Relaxed structures from a DFT study of one Y atom on free-standing monolayer 1T-PtS2 with one S vacancy in the upper face

They can include metastable forms and reference structures, such as a clean host or a free molecule. Learned potentials proposed many of the starting structures, and made any amorphous part.

A slab (Pt16S31Y, net moment 1 μB), relaxed in r2SCAN+rVV10:
48
Lattice="14.0943 0 0 -7.0471 12.206 0 0 0 16" pbc="T T F"
S 3.688 2.134 6.545
S 10.307 2.183 6.483
S 7.041 7.861 6.498
S 0.016 2.022 6.634
S -1.769 5.083 6.647
S 1.766 5.085 6.647
S -3.529 8.133 6.647
S 0.006 8.141 6.637
S -5.285 11.202 6.637
S -1.76 11.194 6.645
S 5.318 11.204 6.634
S 7.059 2.028 6.658
S 5.282 5.103 6.658
S 8.814 5.091 6.66
S 3.535 8.14 6.654
S 1.769 11.201 6.653
Pt 1.792 1.027 7.842
Pt 12.31 1.05 7.811
Pt 7.07 10.147 7.829
Pt 5.287 1.029 7.89
Pt 8.794 1.03 7.907
Pt 0 4.069 7.881
Pt 3.532 4.066 7.894
Pt 7.046 4.071 7.887
Pt 10.549 4.08 7.895
Pt -1.76 7.121 7.89
Pt 1.765 7.123 7.892
Pt 5.288 7.11 7.91
Pt 8.806 7.102 7.895
Pt -3.52 10.17 7.882
Pt 0.004 10.175 7.891
Pt 3.536 10.18 7.881
S 10.612 0.019 9.117
S 1.741 3.024 9.139
S 12.342 3.025 9.119
S 5.29 3.055 9.147
S 8.798 3.063 9.148
S 0.001 6.103 9.135
S 7.05 6.094 9.149
S -5.297 9.179 9.127
S -1.758 9.155 9.135
S 1.771 9.161 9.134
S 5.32 9.185 9.123
S -3.553 12.199 9.14
S -3.503 6.119 9.174
S 3.505 6.102 9.17
S -0.014 12.191 9.169
Y 6.92 12.174 9.517

A slab (Pt16S31Y, net moment 1 μB), relaxed in r2SCAN+rVV10:
48
Lattice="14.0943 0 0 -7.0471 12.206 0 0 0 16" pbc="T T F"
S 3.763 2.179 6.496
S 10.313 2.187 6.484
S 7.044 7.946 6.545
S 0.001 1.999 6.635
S -3.527 8.133 6.644
S 0 8.13 6.636
S 3.525 8.134 6.647
S -5.298 11.182 6.635
S -1.761 11.196 6.647
S 1.76 11.196 6.647
S 5.302 11.183 6.634
S 7.045 2.027 6.66
S -1.769 5.074 6.652
S 1.765 5.074 6.654
S 5.269 5.08 6.657
S 8.82 5.079 6.657
Pt 1.795 1.011 7.827
Pt 12.293 1.019 7.816
Pt 7.052 10.14 7.839
Pt 5.3 1.028 7.895
Pt 8.788 1.03 7.895
Pt -0.002 4.054 7.881
Pt 3.534 4.072 7.91
Pt 7.044 4.068 7.887
Pt 10.553 4.074 7.906
Pt -1.763 7.115 7.891
Pt 1.761 7.116 7.892
Pt 5.291 7.114 7.893
Pt 8.799 7.113 7.89
Pt -3.521 10.169 7.881
Pt 0 10.169 7.889
Pt 3.522 10.171 7.881
S 10.597 0.004 9.121
S 1.753 3.007 9.122
S 12.335 3.008 9.117
S 5.295 3.053 9.149
S 8.794 3.055 9.148
S -0.002 6.092 9.134
S 7.046 6.097 9.146
S -5.296 9.184 9.139
S -1.761 9.151 9.135
S 1.761 9.153 9.134
S 5.298 9.186 9.138
S -3.551 12.205 9.126
S -3.518 6.122 9.168
S 3.515 6.12 9.17
S -0.003 12.18 9.174
Y -0.025 0.122 9.516

A slab (Pt16S31Y, net moment 1 μB), relaxed in r2SCAN+rVV10:
48
Lattice="14.0943 0 0 -7.0471 12.206 0 0 0 16" pbc="T T F"
Y 5.659 9.258 6.15
S 7.177 7.391 6.691
S 3.491 8.142 7.014
S 5.259 4.93 7.148
S 7.046 2.01 7.232
S 3.639 2.117 7.166
S 10.381 2.188 7.188
S 8.877 4.952 7.228
S 1.754 5.071 7.243
S -3.507 8.108 7.178
S -0.013 8.134 7.194
S -1.77 11.2 7.205
S 1.746 11.241 7.19
S -5.323 11.26 7.197
S -1.771 5.075 7.299
S 5.314 11.469 7.27
S -0.031 2.077 7.361
Pt 5.313 7.045 8.265
Pt 1.758 7.131 8.439
Pt 8.821 7.065 8.372
Pt -3.553 10.174 8.404
Pt -0.008 10.184 8.439
Pt 3.537 10.221 8.374
Pt 7.046 10.328 8.437
Pt 1.723 1.039 8.472
Pt 5.261 1.006 8.475
Pt 8.803 1.024 8.503
Pt 7.047 4.022 8.459
Pt 3.517 4.051 8.493
Pt -1.764 7.14 8.481
Pt 12.348 1.129 8.593
Pt 0.007 4.106 8.556
Pt 10.582 4.073 8.582
S 5.349 9.157 9.527
S 8.708 9.177 9.548
S 7.008 6.103 9.599
S 1.812 9.195 9.641
S 5.278 3.035 9.728
S 0.052 6.193 9.733
S 3.578 6.167 9.66
S -1.783 9.192 9.682
S -3.586 12.186 9.68
S -0.02 12.177 9.732
S 3.534 12.191 9.726
S 1.761 3.033 9.767
S 8.783 3.041 9.775
S -3.543 6.184 9.759
S -1.727 3.093 9.85

A slab (Pt16S31Y, net moment 1 μB), relaxed in r2SCAN+rVV10:
48
Lattice="14.0943 0 0 -7.0471 12.206 0 0 0 16" pbc="T T F"
Y 12.09 1.157 6.107
S 10.016 2.355 6.862
S 6.948 2.047 7.331
S 3.71 2.129 7.288
S -1.752 5.09 7.316
S 8.749 5.165 7.331
S 7.059 7.93 7.288
S 1.763 11.179 7.316
S 0.073 2.002 7.415
S 1.765 5.084 7.384
S 5.261 5.1 7.362
S -3.526 8.137 7.395
S -0.003 8.139 7.366
S 3.527 8.135 7.384
S 5.35 11.142 7.415
S -5.269 11.179 7.439
S -1.762 11.191 7.395
Pt 8.779 1.042 8.501
Pt 10.534 4.082 8.501
Pt 1.791 0.965 8.627
Pt 5.279 1.018 8.648
Pt -0.005 4.068 8.609
Pt 3.519 4.065 8.631
Pt 7.019 4.085 8.585
Pt -1.755 7.112 8.613
Pt 1.763 7.119 8.625
Pt 5.287 7.126 8.631
Pt 8.805 7.125 8.648
Pt 0.011 10.171 8.613
Pt 3.522 10.176 8.609
Pt 7.108 10.172 8.627
Pt 12.457 0.945 8.748
Pt -3.502 10.159 8.658
S 7.116 0.011 9.85
S 10.594 0.058 9.794
S 12.293 3.002 9.794
S 8.804 3.054 9.764
S 10.596 6.039 9.85
S 0.002 6.068 9.849
S 1.793 9.171 9.849
S 3.5 -0.001 9.889
S 1.753 3.01 9.865
S 5.286 3.064 9.87
S 3.508 6.112 9.893
S 7.036 6.096 9.87
S -1.723 9.132 9.881
S -5.296 9.175 9.889
S 5.317 9.183 9.866

A slab (Pt16S31Y, net moment 1 μB), relaxed in r2SCAN+rVV10:
48
Lattice="14.0943 0 0 -7.0471 12.206 0 0 0 16" pbc="T T F"
Pt 1.983 1.137 6.446
S 3.914 2.267 6.612
S -0.16 2.027 6.714
S -5.378 11.048 6.71
S 5.204 11.144 6.828
S 7.066 2.042 6.932
S 10.518 2.062 6.902
S -1.76 5.037 6.917
S 1.761 5.047 6.907
S 5.299 5.103 6.933
S -0.03 8.122 6.894
S 3.496 8.101 6.898
S 7.042 8.081 6.904
S -3.567 8.164 6.917
S -1.8 11.211 6.905
S 1.714 11.187 6.897
S 8.839 5.105 6.957
Pt 12.337 0.887 8.08
Pt 0.007 4.004 8.142
Pt -1.788 7.107 8.141
Pt 3.468 10.143 8.12
Pt -3.579 10.213 8.14
Pt -0.04 10.163 8.149
Pt 6.933 10.241 8.081
Pt 5.31 1.043 8.156
Pt 8.81 1.007 8.171
Pt 10.59 4.034 8.197
Pt 3.556 4.083 8.159
Pt 7.067 4.083 8.177
Pt 1.732 7.094 8.15
Pt 5.275 7.131 8.173
Pt 8.787 7.156 8.198
Y 1.24 0.719 8.928
S 12.374 2.928 9.397
S 8.815 3.036 9.435
S 5.306 3.066 9.412
S -0.031 6.061 9.378
S 3.499 6.115 9.422
S 7.035 6.119 9.436
S 10.569 6.104 9.425
S 1.717 9.133 9.391
S -1.816 9.153 9.377
S 5.252 9.208 9.381
S 8.721 9.254 9.398
S -0.006 12.183 9.419
S 3.551 12.156 9.379
S 1.791 3.243 9.554
S -3.346 12.138 9.552

A slab (Pt16S31Y, net moment 1 μB), relaxed in r2SCAN+rVV10:
48
Lattice="14.0943 0 0 -7.0471 12.206 0 0 0 16" pbc="T T F"
S 0.291 2.219 6.094
S 5.271 10.846 6.095
S 3.632 2.085 6.346
S 10.392 2.138 6.325
S 7.058 8.019 6.346
S -5.247 11.167 6.283
S -1.765 5.078 6.444
S 1.76 5.078 6.424
S 5.298 5.078 6.418
S 8.832 5.06 6.45
S -3.501 8.106 6.398
S 0.016 8.128 6.428
S 3.53 8.143 6.424
S -1.723 11.185 6.398
S 1.767 11.195 6.445
S 7.081 2.027 6.45
Y 12.519 0.911 7.344
Pt 1.775 0.959 7.481
Pt 7.104 10.189 7.481
Pt -3.51 10.164 7.596
Pt 5.284 1.011 7.657
Pt 8.793 1.005 7.73
Pt 0.023 4.044 7.654
Pt 3.524 4.043 7.659
Pt 7.051 4.066 7.683
Pt 10.573 4.088 7.73
Pt -1.749 7.115 7.678
Pt 1.782 7.109 7.667
Pt 5.308 7.133 7.659
Pt 8.814 7.124 7.657
Pt 0.011 10.163 7.678
Pt 3.556 10.164 7.655
S -5.314 9.23 8.82
S -3.604 12.193 8.82
S 1.757 2.945 8.851
S 5.278 3.041 8.915
S -3.525 6.138 8.942
S 0.018 6.081 8.929
S 3.539 6.094 8.917
S 7.053 6.115 8.915
S -1.767 9.157 8.909
S 1.79 9.15 8.929
S 5.375 9.213 8.852
S -0.031 12.189 8.942
S 8.805 3.054 8.963
S -1.734 3.358 9.17
S 3.272 12.029 9.171
Pt 11.775 1.339 9.906

A slab (Pt16S31Y, net moment 1 μB), relaxed in r2SCAN+rVV10:
48
Lattice="14.0943 0 0 -7.0471 12.206 0 0 0 16" pbc="T T F"
S 0.403 2.271 6.537
S 9.961 2.385 6.474
S 5.282 10.724 6.54
S -1.797 5.123 6.896
S 1.712 11.201 6.897
Y 12.159 1.121 7.006
S 3.586 2.036 7.011
S 6.944 2.027 7.04
S 1.774 5.144 6.954
S 5.275 5.092 6.999
S 8.762 5.179 7.039
S 3.48 8.098 6.954
S 7.076 8.082 7.011
S -3.571 8.161 7.042
S -0.032 8.156 6.986
S -5.327 11.212 6.981
S -1.806 11.218 7.043
Pt 1.682 1.036 8.148
Pt 8.801 1.052 8.122
Pt -0.001 4.071 8.087
Pt 10.536 4.059 8.121
Pt 3.521 10.171 8.088
Pt 6.991 10.231 8.149
Pt 3.496 4.073 8.231
Pt -1.785 7.125 8.225
Pt 1.739 7.133 8.234
Pt 5.268 7.142 8.231
Pt -0.016 10.19 8.226
Pt 5.249 1.017 8.334
Pt 7.014 4.088 8.256
Pt 8.791 7.152 8.334
Pt -3.578 10.203 8.264
S 10.786 0.004 9.295
Pt 13.282 0.467 9.26
S 12.436 2.865 9.294
S 8.825 3.043 9.424
S 1.687 3.051 9.401
S -0.043 6.048 9.444
S 1.787 9.219 9.445
S 5.249 9.219 9.402
S 3.372 0.025 9.515
S 7.131 0.003 9.498
S 5.252 3.082 9.526
S 10.61 6.029 9.497
S 3.498 6.118 9.472
S 7.004 6.116 9.526
S -1.777 9.163 9.494
S 8.712 9.273 9.515

A slab (Pt16S31Y, net moment 1 μB), relaxed in r2SCAN+rVV10:
48
Lattice="14.0943 0 0 -7.0471 12.206 0 0 0 16" pbc="T T F"
S -0.344 2.273 6.341
S -5.253 10.773 6.339
S 10.389 2.122 6.527
S 7.03 7.94 6.527
S 5.254 11.173 6.548
S -1.785 5.086 6.634
S 8.751 5.055 6.629
S -3.537 8.12 6.634
S 3.495 8.113 6.643
S 1.724 11.18 6.643
S 6.96 2.028 6.727
S 5.234 5.017 6.727
S -0.017 8.13 6.671
S 1.772 5.078 6.754
S -1.766 11.205 6.754
S 3.403 1.967 7.135
Y 1.072 0.619 7.698
Pt 12.242 1.01 7.739
Pt 6.993 10.101 7.738
Pt 8.796 1.016 7.887
Pt -0.055 4.093 7.919
Pt 10.537 4.054 7.869
Pt -1.79 7.106 7.892
Pt 1.745 7.133 7.94
Pt 5.276 7.113 7.887
Pt 8.778 7.102 7.869
Pt -3.532 10.115 7.919
Pt 0 10.154 7.94
Pt 3.51 10.166 7.855
Pt 7.023 4.057 7.957
Pt 5.324 0.956 8.104
Pt 3.488 4.136 8.103
S 12.285 2.986 9.09
S 10.544 6.09 9.136
S 8.726 9.149 9.09
S 5.306 9.205 9.072
S 3.575 12.203 9.072
S 8.812 3.038 9.157
S -0.041 6.114 9.181
S 7.035 6.116 9.157
S 3.533 6.203 9.215
S -1.775 9.117 9.181
S 1.779 9.167 9.163
S 0.089 12.168 9.215
S 5.327 3.078 9.328
S 1.647 3.538 9.553
S -3.162 11.867 9.552
Pt 2.57 1.486 9.661

A slab (Pt16S31Y, net moment 1 μB), relaxed in r2SCAN+rVV10:
48
Lattice="14.0943 0 0 -7.0471 12.206 0 0 0 16" pbc="T T F"
S -5.183 10.87 6.385
S 5.141 10.89 6.427
S 0.007 2.633 6.521
Pt 1.446 0.88 6.635
S 3.502 2.061 6.684
S 7.064 7.946 6.675
Pt 12.737 0.837 6.816
S 7.04 1.983 6.835
S 10.641 1.977 6.809
S 5.274 5.018 6.811
S -3.502 8.071 6.807
S 3.487 8.108 6.795
S -1.804 11.185 6.803
S 1.7 11.173 6.802
S 8.895 4.966 6.88
S 1.741 5.175 6.903
S -0.029 8.15 6.922
S -1.745 5.103 6.963
Pt 7.02 10.126 7.632
Pt 5.161 1.009 8.037
Pt 5.3 7.1 8.003
Pt 8.802 7.068 8.028
Pt -3.58 10.157 7.977
Pt 3.504 10.175 7.992
Pt 8.821 0.957 8.099
Pt 7.054 4.009 8.077
Pt 3.495 4.072 8.083
Pt -0.054 10.205 8.104
Pt 10.644 3.974 8.178
Pt 0.024 4.222 8.243
Pt -1.786 7.151 8.176
Pt 1.761 7.179 8.156
Y 0.414 1.267 9.075
S 5.364 9.233 9.125
S 8.679 9.218 9.119
S 6.954 0.042 9.304
S 5.239 3.023 9.29
S 3.576 6.138 9.322
S 7.038 6.074 9.282
S 3.411 12.067 9.337
S -3.655 12.15 9.301
S 8.822 2.981 9.351
S 10.53 6.084 9.368
S -1.848 9.235 9.357
S 1.751 9.242 9.37
S 0 6.242 9.496
S -1.645 3.179 9.601
S 1.805 3.401 9.615

A slab (Pt16S31Y, net moment 1 μB), relaxed in r2SCAN+rVV10:
48
Lattice="14.0943 0 0 -7.0471 12.206 0 0 0 16" pbc="T T F"
Y -0.001 0.001 6.008
S 3.72 2.15 7.3
S 10.37 2.15 7.299
S 7.044 7.909 7.3
S 7.045 2.034 7.44
S -0.001 2.094 7.386
S 5.282 5.088 7.44
S 8.808 5.088 7.439
S -5.236 11.161 7.386
S 5.233 11.161 7.386
S -1.763 5.113 7.469
S 1.76 5.112 7.47
S -3.503 8.127 7.47
S -0.002 8.139 7.475
S 3.499 8.127 7.47
S -1.742 11.177 7.47
S 1.739 11.176 7.469
Pt 1.74 1.007 8.567
Pt 12.349 1.008 8.566
Pt 7.045 10.195 8.566
Pt 5.281 1.025 8.684
Pt 8.809 1.026 8.683
Pt -0.002 4.112 8.725
Pt 3.527 4.065 8.684
Pt 7.045 4.07 8.683
Pt 10.564 4.065 8.683
Pt -1.762 7.122 8.729
Pt 1.759 7.122 8.73
Pt 5.291 7.12 8.684
Pt 8.8 7.12 8.683
Pt -3.489 10.152 8.725
Pt -0.002 10.171 8.73
Pt 3.486 10.152 8.724
S 3.447 0.044 9.884
S 10.643 0.044 9.883
S 1.761 2.967 9.884
S 12.329 2.966 9.883
S 5.283 3.053 9.928
S 8.807 3.053 9.927
S 7.045 6.105 9.928
S 5.358 9.199 9.884
S 8.732 9.199 9.884
S 7.046 0.008 9.966
S -0.002 6.125 9.991
S 3.528 6.102 9.967
S 10.564 6.101 9.966
S -1.745 9.145 9.992
S 1.742 9.145 9.992

A slab (Pt16S31Y, net moment 1 μB), relaxed in r2SCAN+rVV10:
48
Lattice="14.0943 0 0 -7.0471 12.206 0 0 0 16" pbc="T T F"
S -0.316 2.214 6.095
S -5.293 10.838 6.096
S 3.679 2.13 6.327
S 10.439 2.079 6.346
S 7.014 8.013 6.347
S 5.224 11.16 6.284
S -1.783 5.071 6.425
S 1.742 5.072 6.446
S 8.773 5.072 6.419
S -3.553 8.136 6.425
S -0.039 8.122 6.429
S 3.478 8.1 6.399
S -1.789 11.189 6.446
S 1.701 11.178 6.4
S 6.99 2.02 6.451
S 5.238 5.054 6.451
Y 1.549 0.903 7.344
Pt 12.296 0.952 7.482
Pt 6.967 10.183 7.482
Pt 3.487 10.157 7.597
Pt 5.278 0.998 7.732
Pt 8.787 1.004 7.658
Pt -0.046 4.038 7.655
Pt 10.547 4.037 7.66
Pt 3.498 4.081 7.731
Pt 7.02 4.06 7.684
Pt -1.805 7.102 7.669
Pt 1.726 7.108 7.679
Pt 5.257 7.118 7.658
Pt 8.764 7.126 7.66
Pt -3.579 10.157 7.656
Pt -0.034 10.157 7.679
S 5.291 9.224 8.821
S 3.581 12.187 8.821
S 12.314 2.938 8.853
S 8.793 3.034 8.916
S -0.04 6.074 8.93
S 3.502 6.132 8.943
S 7.018 6.108 8.916
S 10.532 6.087 8.918
S -1.812 9.143 8.931
S 1.744 9.151 8.91
S 8.696 9.206 8.853
S 0.009 12.182 8.944
S 5.267 3.047 8.964
S 1.71 3.351 9.171
S -3.295 12.021 9.172
Pt 2.294 1.331 9.905

A slab (Pt16S31Y, net moment 1 μB), relaxed in r2SCAN+rVV10:
48
Lattice="14.0943 0 0 -7.0471 12.206 0 0 0 16" pbc="T T F"
Y 0.301 0.306 6.053
S -0.592 2.561 6.557
S 10.284 2.198 6.945
S 5.359 11.169 7.009
S 1.776 5.117 7.106
S -1.861 5.228 7.106
S 7.06 7.942 7.063
S 3.537 8.13 7.14
S 3.523 1.941 7.216
S 6.993 2.025 7.18
S 5.253 5.06 7.176
S 8.737 5.115 7.161
S -3.492 8.114 7.246
S 0.008 8.143 7.22
S 1.763 11.194 7.152
S -5.065 11.066 7.267
S -1.712 11.137 7.291
Pt 12.308 1.105 8.068
Pt -0.067 4.132 8.235
Pt 1.785 0.906 8.344
Pt 10.515 4.101 8.345
Pt 3.564 10.182 8.347
Pt 7.13 10.203 8.316
Pt 8.81 1.036 8.381
Pt 3.474 4.019 8.39
Pt 7.004 4.061 8.426
Pt 1.792 7.112 8.411
Pt 5.292 7.118 8.4
Pt 8.796 7.116 8.447
Pt 5.279 0.974 8.498
Pt -1.737 7.125 8.501
Pt 0.067 10.163 8.488
Pt -3.406 10.092 8.576
S 12.31 3.01 9.446
S 10.73 0.073 9.498
S 1.591 2.929 9.464
S 8.802 3.056 9.63
S 3.528 6.065 9.64
S 1.89 9.173 9.648
S 5.371 9.213 9.569
S 7.114 0.004 9.721
S 5.233 3.037 9.681
S 0.057 6.029 9.66
S 7.022 6.097 9.67
S 10.568 6.088 9.703
S 8.765 9.164 9.695
S -1.656 9.136 9.811
S -3.27 12.036 9.947
